Relaxed surfaces of Co2BeAl (Fm-3m)

Miller indices refer to the conventional cell with roughly a = 5.4 Å. A slab's termination, or an adsorbate's site, needn't be the most stable one. Unless it was free, the lattice is the bulk crystal's, which may come from another functional.

A (110) slab (7 Al, 7 Be and 14 Co atoms), relaxed in r2SCAN:
28
Lattice="3.8384 0 0 0 5.4282 0 0 0 25.5351" pbc="T T F"
Al 0 2.714 6.889
Co 1.919 1.287 7.043
Co 1.919 4.141 7.043
Be 0 0 7.165
Co 0 1.385 8.915
Be 1.919 2.714 8.904
Co 0 4.044 8.915
Al 1.919 0 8.972
Be 0 0 10.839
Co 1.919 1.366 10.849
Co 1.919 4.063 10.849
Al 0 2.714 10.854
Al 1.919 0 12.768
Co 0 1.355 12.768
Be 1.919 2.714 12.768
Co 0 4.073 12.768
Be 0 0 14.697
Co 1.919 1.366 14.686
Al 0 2.714 14.681
Co 1.919 4.063 14.686
Al 1.919 0 16.563
Co 0 1.385 16.621
Be 1.919 2.714 16.631
Co 0 4.044 16.621
Be 0 0 18.371
Co 1.919 1.287 18.492
Co 1.919 4.141 18.492
Al 0 2.714 18.646

A (100) slab (6 Al, 6 Be and 12 Co atoms), relaxed in r2SCAN with the first 8 atoms held:
24
Lattice="3.8384 0 0 0 3.8384 0 0 0 28.9477" pbc="T T F"
Be 0 0 12.438
Al 1.919 1.919 12.438
Co 1.919 0 13.795
Co 0 1.919 13.795
Al 0 0 15.152
Be 1.919 1.919 15.152
Co 1.919 0 16.509
Co 0 1.919 16.509
Al 1.919 1.919 7.039
Be 0 0 7.275
Co 1.919 0 8.306
Co 0 1.919 8.306
Al 0 0 9.739
Be 1.919 1.919 9.742
Co 1.919 0 11.072
Co 0 1.919 11.072
Be 0 0 17.85
Al 1.919 1.919 17.855
Co 1.919 0 19.208
Co 0 1.919 19.208
Al 0 0 20.551
Be 1.919 1.919 20.564
Co 1.919 0 21.859
Co 0 1.919 21.859

A (210) slab (18 Al, 18 Be and 36 Co atoms), relaxed in r2SCAN:
72
Lattice="5.4282 0 0 0 12.1379 0 0 0 24.9441" pbc="T T F"
Co 1.434 1.93 7.202
Co 3.995 1.93 7.202
Al 0 5.875 7.65
Al 2.714 12.092 7.571
Be 0 0.187 7.779
Be 2.714 5.863 7.838
Co 1.44 4.111 8.182
Co 3.988 4.111 8.182
Co 1.226 10.39 8.261
Co 4.202 10.39 8.261
Al 2.714 8.536 8.615
Be 0 8.481 8.911
Al 0 2.404 8.954
Be 2.714 2.361 8.974
Co 1.368 6.692 9.346
Co 4.06 6.692 9.346
Co 1.38 0.587 9.484
Co 4.048 0.587 9.484
Be 0 4.826 9.995
Al 2.714 4.843 10.033
Be 2.714 10.918 10.047
Al 0 10.928 10.147
Co 1.393 9.083 10.595
Co 4.035 9.083 10.595
Co 1.368 3.03 10.701
Co 4.06 3.03 10.701
Al 0 7.285 11.207
Be 2.714 7.271 11.209
Be 0 1.198 11.294
Al 2.714 1.207 11.313
Co 1.35 5.457 11.83
Co 4.079 5.457 11.83
Co 1.367 11.533 11.914
Co 4.062 11.533 11.914
Al 0 3.641 12.472
Be 2.714 3.641 12.472
Be 0 9.71 12.472
Al 2.714 9.71 12.472
Co 1.367 7.888 13.03
Co 4.062 7.888 13.03
Co 1.35 1.826 13.114
Co 4.079 1.826 13.114
Be 0 6.085 13.65
Al 2.714 6.075 13.631
Be 2.714 0.011 13.735
Al 0 12.135 13.738
Co 1.368 4.253 14.244
Co 4.06 4.253 14.244
Co 1.393 10.337 14.35
Co 4.035 10.337 14.35
Al 0 8.492 14.797
Al 2.714 2.44 14.911
Be 0 2.456 14.949
Be 2.714 8.503 14.897
Co 1.38 6.696 15.46
Co 4.048 6.696 15.46
Co 1.368 0.591 15.598
Co 4.06 0.591 15.598
Al 0 4.878 15.99
Be 2.714 4.921 15.97
Be 0 10.94 16.033
Al 2.714 10.885 16.329
Co 1.226 9.031 16.683
Co 4.202 9.031 16.683
Co 1.44 3.172 16.762
Co 3.988 3.172 16.762
Be 2.714 1.42 17.106
Be 0 7.095 17.165
Al 0 1.408 17.294
Al 2.714 7.329 17.373
Co 1.434 5.353 17.742
Co 3.995 5.353 17.742

A (311) slab (14 Al, 14 Be and 28 Co atoms), relaxed in r2SCAN:
56
Lattice="3.8384 0 0 0 12.7304 0 0 0 25.4767" pbc="T T F"
Al 0 1.142 7.038
Co 0 11.594 7.515
Co 1.919 6.002 7.717
Be 1.919 2.724 8.034
Be 0 9.229 8.095
Co 1.919 0.525 8.203
Co 0 6.974 8.338
Al 0 4.594 8.461
Al 1.919 10.876 8.612
Co 0 2.319 9.013
Co 1.919 8.534 8.969
Be 0 12.705 9.479
Be 1.919 6.386 9.706
Co 1.919 4.074 9.766
Co 0 10.402 9.909
Al 1.919 1.707 10.268
Al 0 8.118 10.368
Co 0 5.76 10.663
Co 1.919 12.112 10.687
Be 0 3.469 11.055
Be 1.919 9.82 11.113
Co 0 1.146 11.497
Co 1.919 7.521 11.567
Al 1.919 5.174 11.882
Al 0 11.575 11.946
Co 1.919 2.881 12.288
Co 0 9.269 12.378
Be 1.919 0.579 12.738
Be 0 6.944 12.738
Co 0 4.619 13.099
Co 1.919 11.007 13.189
Al 0 2.313 13.531
Al 1.919 8.713 13.594
Co 1.919 6.367 13.909
Co 0 0.011 13.98
Be 1.919 4.067 14.364
Be 0 10.419 14.422
Co 1.919 1.776 14.79
Co 0 8.127 14.814
Al 0 5.769 15.109
Al 1.919 12.181 15.209
Co 0 3.485 15.568
Co 1.919 9.813 15.711
Be 1.919 7.501 15.771
Be 0 1.183 15.998
Co 1.919 5.354 16.508
Co 0 11.569 16.464
Al 1.919 3.012 16.864
Al 0 9.294 17.016
Co 0 6.914 17.139
Co 1.919 0.632 17.274
Be 0 4.658 17.382
Be 1.919 11.164 17.442
Co 1.919 7.886 17.759
Co 0 2.294 17.961
Al 0 0.015 18.438

A (100) slab (24 Al, 24 Be and 48 Co atoms), relaxed in r2SCAN with the first 32 atoms held:
96
Lattice="7.6767 0 0 0 7.6767 0 0 0 28.9477" pbc="T T F"
Be 0 0 12.438
Be 3.838 0 12.438
Al 1.919 1.919 12.438
Al 5.758 1.919 12.438
Be 0 3.838 12.438
Be 3.838 3.838 12.438
Al 1.919 5.758 12.438
Al 5.758 5.758 12.438
Co 1.919 0 13.795
Co 5.758 0 13.795
Co 0 1.919 13.795
Co 3.838 1.919 13.795
Co 1.919 3.838 13.795
Co 5.758 3.838 13.795
Co 0 5.758 13.795
Co 3.838 5.758 13.795
Al 0 0 15.152
Al 3.838 0 15.152
Be 1.919 1.919 15.152
Be 5.758 1.919 15.152
Al 0 3.838 15.152
Al 3.838 3.838 15.152
Be 1.919 5.758 15.152
Be 5.758 5.758 15.152
Co 1.919 0 16.509
Co 5.758 0 16.509
Co 0 1.919 16.509
Co 3.838 1.919 16.509
Co 1.919 3.838 16.509
Co 5.758 3.838 16.509
Co 0 5.758 16.509
Co 3.838 5.758 16.509
Al 1.919 1.919 7.041
Al 5.758 1.919 7.041
Al 1.919 5.758 7.041
Al 5.758 5.758 7.041
Be 0 0 7.277
Be 3.838 0 7.277
Be 0 3.838 7.277
Be 3.838 3.838 7.277
Co 1.919 0 8.308
Co 5.758 0 8.308
Co 0 1.919 8.308
Co 3.839 1.919 8.308
Co 1.919 3.839 8.308
Co 5.758 3.839 8.308
Co 0 5.758 8.308
Co 3.839 5.758 8.308
Al 0 0 9.741
Al 3.838 0 9.741
Be 1.919 1.919 9.744
Be 5.758 1.919 9.745
Al 0 3.838 9.741
Al 3.838 3.838 9.741
Be 1.919 5.758 9.745
Be 5.758 5.758 9.745
Co 1.919 0 11.074
Co 5.758 0 11.075
Co 0 1.919 11.074
Co 3.838 1.919 11.074
Co 1.919 3.838 11.074
Co 5.758 3.839 11.075
Co 0 5.758 11.075
Co 3.839 5.758 11.075
Al 1.919 1.919 17.838
Al 5.758 1.919 17.846
Al 1.919 5.758 17.846
Be 0.003 0.003 17.858
Be 3.835 0.003 17.858
Be 0.003 3.835 17.858
Be 3.835 3.835 17.858
Al 5.758 5.758 17.851
Co 1.919 0.013 19.216
Co 0.013 1.919 19.216
Co 3.825 1.919 19.216
Co 1.919 3.825 19.216
Co 5.758 3.846 19.223
Co 3.846 5.758 19.223
Co 7.669 5.758 19.223
Co 5.758 7.669 19.223
Be 5.758 1.919 20.318
Be 1.919 5.758 20.318
Be 1.919 1.919 20.415
Be 5.758 5.758 20.527
Al 3.893 3.893 20.617
Al 7.622 3.893 20.617
Al 3.893 7.622 20.617
Al 7.622 7.622 20.617
Co 1.919 0.176 21.856
Co 0.176 1.919 21.856
Co 3.663 1.919 21.856
Co 1.919 3.663 21.856
Co 5.758 0.677 21.973
Co 5.758 3.162 21.973
Co 0.677 5.758 21.973
Co 3.162 5.758 21.973
